Relaxed structures from a DFT study of one Mg atom on free-standing monolayer 1H-TaS2 with O in place of one S of the upper face

They can include metastable forms and reference structures, such as a clean host or a free molecule. Learned potentials proposed many of the starting structures, and made any amorphous part.

A slab (MgOS31Ta16), relaxed in rev-vdW-DF2:
49
Lattice="13.3021 0 0 -6.6511 11.52 0 0 0 17" pbc="T T F"
S 0.005 0.007 6.384
S 11.616 2.905 6.518
S 8.321 8.613 6.52
S 3.333 0.033 6.589
S 6.64 0.018 6.583
S 9.951 0.023 6.585
S 1.689 2.876 6.584
S 4.98 2.882 6.606
S 8.306 2.893 6.615
S 3.335 5.748 6.584
S 0.012 5.773 6.58
S 6.653 5.751 6.62
S 9.962 5.754 6.575
S 1.65 8.637 6.556
S 4.991 8.614 6.582
S -1.647 8.65 6.578
Ta 11.712 0.968 7.993
Ta 6.693 9.659 7.992
Ta 1.573 0.909 8.088
Ta -0.017 3.816 8.106
Ta 10.005 3.843 8.15
Ta -1.679 6.714 8.131
Ta 1.7 6.735 8.14
Ta 8.335 6.74 8.149
Ta -3.349 9.595 8.107
Ta 0.032 9.624 8.141
Ta 3.305 9.587 8.104
Ta 5.008 0.971 8.172
Ta 8.285 0.966 8.159
Ta 3.335 3.847 8.171
Ta 6.634 3.82 8.188
Ta 4.977 6.697 8.159
O 6.622 11.507 9.178
S 3.257 0.009 9.675
S 10.042 0.008 9.696
S 1.631 2.824 9.678
S 11.675 2.803 9.674
S 8.333 2.886 9.722
S -3.328 5.762 9.72
S 0.007 5.75 9.676
S 3.316 5.76 9.738
S 6.66 5.776 9.717
S 1.67 8.647 9.709
S -1.67 8.657 9.679
S 5.026 8.696 9.698
S 8.262 8.715 9.672
S -0.008 11.516 9.74
S 4.964 2.873 9.752
Mg 5.51 10.864 10.616

A slab (MgOS31Ta16), relaxed in rev-vdW-DF2:
49
Lattice="13.3021 0 0 -6.6511 11.52 0 0 0 17" pbc="T T F"
S -0.002 0.038 6.335
S 1.684 2.887 6.548
S -4.96 8.594 6.521
S -1.643 8.633 6.538
S 4.951 8.591 6.501
S 3.333 0.045 6.55
S 6.648 0.028 6.567
S 9.954 0.044 6.551
S 4.985 2.881 6.629
S 8.307 2.877 6.608
S 11.61 2.891 6.566
S 3.332 5.75 6.561
S 6.639 5.741 6.594
S 9.97 5.749 6.556
S -0.007 5.771 6.561
S 1.638 8.638 6.557
Ta 6.636 9.659 7.861
Ta 1.583 0.925 8.032
Ta 11.717 0.91 8.038
Ta 0.012 3.835 8.102
Ta -1.685 6.726 8.121
Ta 1.684 6.708 8.122
Ta 4.978 6.704 8.131
Ta 8.329 6.676 8.128
Ta -3.287 9.623 8.069
Ta -0.014 9.639 8.12
Ta 3.323 9.623 8.068
Ta 5.005 0.932 8.166
Ta 8.297 0.954 8.163
Ta 6.67 3.84 8.188
Ta 3.304 3.864 8.157
Ta 9.961 3.869 8.155
O 6.651 11.471 9.137
S 11.664 2.809 9.649
S -5.031 8.737 9.61
S 5.033 8.741 9.634
S 3.223 0.001 9.663
S 10.059 0.004 9.662
S 1.627 2.803 9.665
S 4.962 2.872 9.716
S 8.332 2.866 9.734
S -3.325 5.776 9.724
S -0.008 5.759 9.676
S 3.324 5.777 9.722
S 6.642 5.791 9.713
S -1.676 8.656 9.675
S 1.673 8.661 9.657
S 0 11.512 9.74
Mg 6.683 10.27 10.665

A slab (MgOS31Ta16), relaxed in rev-vdW-DF2:
49
Lattice="13.3021 0 0 -6.6511 11.52 0 0 0 17" pbc="T T F"
Mg 1.757 1.033 6.188
S 6.619 11.503 7.378
S 3.357 0.005 7.64
S 6.646 0.009 7.649
S 9.98 0.013 7.617
S 4.989 2.881 7.636
S 11.611 2.883 7.574
S 0.008 5.769 7.628
S 3.328 5.764 7.642
S 9.954 5.76 7.637
S 1.658 8.631 7.603
S 4.997 8.636 7.642
S 8.297 8.613 7.583
S 1.679 2.909 7.659
S 8.31 2.889 7.679
S 6.657 5.76 7.656
S -1.661 8.639 7.653
Ta 11.684 0.975 9.128
Ta 6.695 9.645 9.141
Ta 1.549 0.882 9.215
Ta 8.327 0.93 9.217
Ta 5.032 0.996 9.231
Ta -0.078 3.843 9.179
Ta 6.618 3.84 9.226
Ta 10.036 3.841 9.204
Ta 3.394 3.879 9.233
Ta -1.666 6.681 9.198
Ta 1.669 6.743 9.204
Ta 4.983 6.705 9.219
Ta 8.318 6.75 9.203
Ta -3.379 9.564 9.177
Ta 0.051 9.593 9.202
Ta 3.295 9.602 9.184
O 6.592 11.501 10.087
S 3.283 0.007 10.705
S 10.059 0.006 10.734
S 1.641 2.848 10.688
S 8.329 2.884 10.75
S -1.678 8.653 10.729
S 5.025 8.703 10.722
S 11.655 2.814 10.76
S 4.982 2.876 10.812
S 0.009 5.75 10.756
S 3.314 5.78 10.791
S 6.663 5.778 10.774
S 9.961 5.765 10.766
S 1.673 8.641 10.788
S 8.266 8.681 10.761
S 0 11.513 10.78

A slab (MgOS31Ta16), relaxed in rev-vdW-DF2:
49
Lattice="13.3021 0 0 -6.6511 11.52 0 0 0 17" pbc="T T F"
Mg -4.893 10.513 6.243
S 13.229 0.042 7.288
S 8.293 8.564 7.546
S 6.667 0.011 7.569
S 9.949 0.03 7.591
S 3.38 0.055 7.561
S 1.682 2.883 7.565
S 4.991 2.897 7.621
S 8.313 2.882 7.606
S 11.595 2.89 7.579
S 6.639 5.748 7.633
S 9.973 5.737 7.568
S -0.007 5.77 7.595
S 3.332 5.752 7.581
S -1.652 8.637 7.567
S 1.647 8.643 7.585
S 4.994 8.625 7.565
Ta 1.549 0.938 9.084
Ta 11.698 0.935 9.097
Ta -0.004 3.809 9.122
Ta -1.704 6.719 9.145
Ta 1.696 6.714 9.148
Ta -3.312 9.581 9.129
Ta -0.009 9.631 9.147
Ta 3.339 9.602 9.126
Ta 6.622 9.702 9.079
Ta 5.068 0.971 9.171
Ta 8.277 0.969 9.173
Ta 6.674 3.814 9.197
Ta 3.315 3.855 9.171
Ta 9.957 3.861 9.171
Ta 4.96 6.726 9.172
Ta 8.353 6.665 9.17
O 13.286 0 10.04
S 3.261 0.026 10.615
S 8.254 8.686 10.624
S 10.031 0.018 10.679
S 1.635 2.813 10.685
S 11.646 2.825 10.687
S 4.964 2.88 10.737
S -0.009 5.752 10.682
S 3.312 5.763 10.747
S 6.642 5.779 10.726
S -1.674 8.649 10.701
S 1.66 8.651 10.696
S 5.035 8.703 10.684
S 8.334 2.872 10.754
S -3.315 5.76 10.754
S 0.002 11.507 10.757

A slab (MgOS31Ta16), relaxed in rev-vdW-DF2:
49
Lattice="13.3021 0 0 -6.6511 11.52 0 0 0 17" pbc="T T F"
S 13.29 0.006 6.384
S 1.682 2.904 6.514
S 4.978 8.614 6.515
S 3.346 0.024 6.585
S 6.651 0.019 6.586
S 9.962 0.032 6.592
S 4.99 2.895 6.612
S 8.311 2.883 6.604
S 11.604 2.877 6.588
S 9.959 5.75 6.586
S -0.016 5.771 6.581
S 3.337 5.752 6.572
S 6.64 5.75 6.617
S -1.658 8.639 6.556
S 8.302 8.612 6.58
S 1.644 8.65 6.578
Ta 1.588 0.97 7.992
Ta 6.608 9.659 7.992
Ta 11.735 0.908 8.091
Ta 0.022 3.807 8.104
Ta 3.296 3.843 8.147
Ta -1.694 6.735 8.138
Ta 1.688 6.712 8.129
Ta 4.967 6.747 8.148
Ta -3.308 9.586 8.102
Ta -0.024 9.619 8.139
Ta 3.361 9.592 8.106
Ta 5.019 0.974 8.159
Ta 8.295 0.975 8.172
Ta 6.67 3.824 8.188
Ta 9.957 3.846 8.172
Ta 8.32 6.695 8.159
O -6.628 11.507 9.182
S 3.256 0.008 9.693
S 10.037 0.009 9.673
S 1.624 2.803 9.676
S 11.662 2.824 9.675
S 4.963 2.89 9.723
S -0.011 5.747 9.671
S -3.324 5.763 9.735
S 3.322 5.76 9.719
S 6.632 5.777 9.718
S -1.677 8.649 9.704
S 1.667 8.657 9.676
S 5.036 8.713 9.677
S 8.272 8.697 9.697
S -0.003 11.516 9.736
S 8.327 2.874 9.755
Mg -5.511 10.864 10.616

A slab (MgOS31Ta16), relaxed in rev-vdW-DF2:
49
Lattice="13.3021 0 0 -6.6511 11.52 0 0 0 17" pbc="T T F"
S 6.438 11.483 5.624
S -0.033 5.774 5.832
S 3.275 5.756 5.825
S 4.938 8.564 5.833
S 6.649 0.027 5.886
S 9.905 0.046 5.877
S 5.011 2.868 5.904
S 8.313 2.934 5.931
S 11.609 2.882 5.868
S 6.644 5.791 5.925
S 9.927 5.797 5.883
S -1.68 8.623 5.862
S 1.607 8.632 5.871
S -4.989 8.69 5.92
S 3.217 0.095 6.106
Ta 6.518 9.746 7.266
Ta 11.697 0.856 7.379
Ta 3.486 3.937 7.391
Ta -0.221 3.989 7.443
Ta 1.642 6.684 7.422
Ta 4.933 6.693 7.45
Ta -0.062 9.62 7.444
Ta 3.289 9.593 7.385
Ta -3.237 9.658 7.398
Ta 5.047 0.892 7.479
Ta 8.29 0.999 7.463
Ta 6.663 3.888 7.513
Ta 9.972 3.942 7.489
Ta -1.711 6.697 7.452
Ta 8.314 6.711 7.485
S 1.617 2.455 7.772
O 6.368 11.362 8.535
S 4.984 8.668 8.93
S 9.986 0.012 8.961
S 11.653 2.804 9.009
S 8.346 2.911 9.048
S 3.258 5.739 9.038
S -0.02 5.765 9.047
S 6.629 5.858 9.048
S -1.669 8.615 9.019
S 1.643 8.623 8.958
S -5.065 8.893 8.969
S 5.033 2.922 9.112
S -3.349 5.819 9.077
S 0.043 11.516 9.058
S -3.068 11.382 9.328
Ta 2.879 2.006 9.684
Mg -5.688 11.174 9.971
S 1.398 1.669 11.376

A slab (MgOS31Ta16), relaxed in rev-vdW-DF2:
49
Lattice="13.3021 0 0 -6.6511 11.52 0 0 0 17" pbc="T T F"
S 6.251 11.309 6.094
S 5.28 2.719 6.153
S 3.2 5.935 6.29
S -3.16 11.389 6.302
S 4.919 8.512 6.416
S 0.086 11.418 6.426
S 8.48 2.842 6.537
S 6.703 5.77 6.467
S -1.626 8.499 6.501
S 1.589 8.587 6.515
S 8.299 8.643 6.452
S 3.252 11.495 6.533
S -3.261 5.699 6.576
S -1.515 2.837 6.833
S -0.019 5.561 6.793
Mg 1.454 0.498 7.398
S 1.666 2.919 7.408
Ta 3.824 3.996 7.421
Ta 5.09 0.855 7.896
Ta 6.5 9.572 7.915
Ta 6.761 3.833 8.005
Ta 4.972 6.666 8.016
Ta -3.25 9.544 7.97
Ta 3.278 9.507 8.031
Ta 11.645 0.717 8.111
Ta 8.256 0.919 8.085
Ta 1.638 6.738 8.126
Ta 8.359 6.68 8.071
Ta -0.072 9.596 8.079
Ta 9.978 3.871 8.223
Ta -1.702 6.707 8.205
Ta -0.159 3.904 8.731
O 6.604 11.409 8.841
S 5.024 2.888 9.427
S 3.129 0.183 9.476
S 3.257 5.492 9.46
S -5.043 8.766 9.496
S 6.555 0.001 9.639
Ta 2.67 2.482 9.556
S 6.648 5.765 9.587
S 1.639 8.645 9.65
S 4.977 8.576 9.579
S 3.268 11.434 9.636
S 8.285 2.841 9.675
S -1.727 8.688 9.686
S 11.44 2.619 9.85
S 9.916 5.791 9.76
S -0.012 5.969 9.907
S 0.95 3.074 10.906

A slab (MgOS31Ta16), relaxed in rev-vdW-DF2:
49
Lattice="13.3021 0 0 -6.6511 11.52 0 0 0 17" pbc="T T F"
Mg 12.253 1.026 6.075
S -5.905 11.155 6.471
S 3.635 11.287 6.792
S 5.054 8.554 7.139
S 1.649 2.866 7.187
S -1.693 3.085 7.159
S 3.33 5.734 7.215
S 0.014 5.814 7.234
S -4.877 8.477 7.213
S 3.593 0.031 7.293
S 6.688 5.675 7.348
S -3.319 5.785 7.33
S -1.596 8.669 7.337
S 1.603 8.662 7.261
S 5.077 2.855 7.446
S 6.875 0.043 7.768
S 8.533 2.536 7.779
Ta 6.758 9.712 8.541
Ta 1.621 0.807 8.58
Ta 10.559 1.256 8.608
Ta 3.346 9.55 8.662
Ta 0.008 3.908 8.785
Ta 3.309 3.907 8.842
Ta 1.669 6.712 8.814
Ta 4.952 6.681 8.799
Ta -3.33 9.595 8.795
Ta -1.575 6.726 8.889
Ta 8.32 6.681 8.905
Ta 6.734 3.849 9.045
Ta 9.968 4.105 9.026
Ta 0.013 9.518 9.03
Ta 5.012 0.992 9.052
O 13.202 0.036 9.183
Ta 7.958 1.173 9.824
S 1.585 2.721 10.236
S 5.079 8.772 10.186
S 11.654 2.785 10.265
S 8.196 8.747 10.295
S 3.134 0.023 10.351
S 0.056 5.738 10.426
S 3.312 5.784 10.411
S 1.781 8.61 10.415
S 3.244 11.364 10.397
S 4.895 2.964 10.513
S 6.583 5.882 10.46
S -1.765 8.628 10.457
S -3.28 5.921 10.567
S 8.266 3.209 10.925
S -0.292 11.291 10.86

A slab (MgOS31Ta16), relaxed in rev-vdW-DF2:
49
Lattice="13.3021 0 0 -6.6511 11.52 0 0 0 17" pbc="T T F"
Mg 11.533 1.016 6.192
S -6.619 11.503 7.383
S 3.327 0.02 7.635
S 6.646 0.005 7.638
S 1.689 2.884 7.593
S 8.311 2.883 7.642
S 11.619 2.91 7.646
S -0.004 5.769 7.642
S 3.333 5.754 7.63
S 9.969 5.759 7.638
S -1.658 8.64 7.61
S 1.651 8.641 7.636
S 4.998 8.618 7.591
S 8.297 8.631 7.628
S 9.941 0.002 7.653
S 4.98 2.892 7.664
S 6.638 5.76 7.671
Ta 1.604 0.963 9.14
Ta 6.623 9.646 9.136
Ta 11.761 0.895 9.217
Ta 5.009 0.958 9.216
Ta 8.251 0.992 9.234
Ta 0.059 3.828 9.181
Ta 6.672 3.82 9.227
Ta 3.293 3.852 9.207
Ta 9.922 3.874 9.232
Ta -1.678 6.744 9.202
Ta 1.686 6.716 9.199
Ta 4.956 6.749 9.207
Ta 8.331 6.716 9.215
Ta 3.361 9.546 9.183
Ta -3.311 9.586 9.181
Ta -0.021 9.6 9.203
O -6.615 11.496 10.102
S 3.251 0.01 10.724
S 10.013 0.008 10.697
S 11.65 2.845 10.702
S -0.008 5.752 10.743
S 8.267 8.703 10.728
S 1.646 2.821 10.756
S 4.962 2.886 10.768
S 8.317 2.88 10.808
S -3.322 5.776 10.791
S 3.322 5.76 10.778
S 6.635 5.78 10.76
S -1.675 8.65 10.777
S 1.664 8.653 10.751
S 5.034 8.687 10.756
S -0.014 11.506 10.794

A slab (MgOS31Ta16), relaxed in rev-vdW-DF2:
49
Lattice="13.3021 0 0 -6.6511 11.52 0 0 0 17" pbc="T T F"
Mg -0.014 2.038 6.241
S 6.648 11.446 7.284
S 1.738 2.903 7.545
S 3.335 0.018 7.567
S 6.653 0.015 7.575
S 9.961 0.023 7.572
S 5.001 2.886 7.633
S 8.299 2.884 7.619
S 11.561 2.905 7.567
S -0.007 5.779 7.57
S 3.345 5.776 7.562
S 6.644 5.767 7.607
S 9.956 5.778 7.562
S -1.658 8.634 7.575
S 1.653 8.639 7.591
S 4.997 8.607 7.566
S 8.301 8.61 7.579
Ta 1.585 0.885 9.077
Ta 11.726 0.871 9.089
Ta 0.014 3.86 9.129
Ta -1.693 6.705 9.144
Ta 1.691 6.689 9.142
Ta -3.332 9.6 9.122
Ta -0.013 9.629 9.144
Ta 3.358 9.604 9.119
Ta 6.641 9.657 9.083
Ta 5.007 0.938 9.168
Ta 8.297 0.954 9.17
Ta 3.347 3.91 9.169
Ta 6.668 3.873 9.197
Ta 9.923 3.919 9.174
Ta 4.972 6.707 9.165
Ta 8.326 6.691 9.167
O 6.657 11.507 10.04
S 1.652 2.812 10.625
S 11.64 2.82 10.611
S 3.248 0.016 10.674
S 10.041 0.018 10.678
S 4.971 2.873 10.721
S 8.325 2.869 10.739
S -0.008 5.759 10.694
S 6.642 5.795 10.744
S -1.672 8.645 10.696
S 1.669 8.648 10.68
S 5.03 8.687 10.686
S 8.267 8.692 10.674
S 0 11.513 10.746
S -3.323 5.785 10.759
S 3.318 5.781 10.754
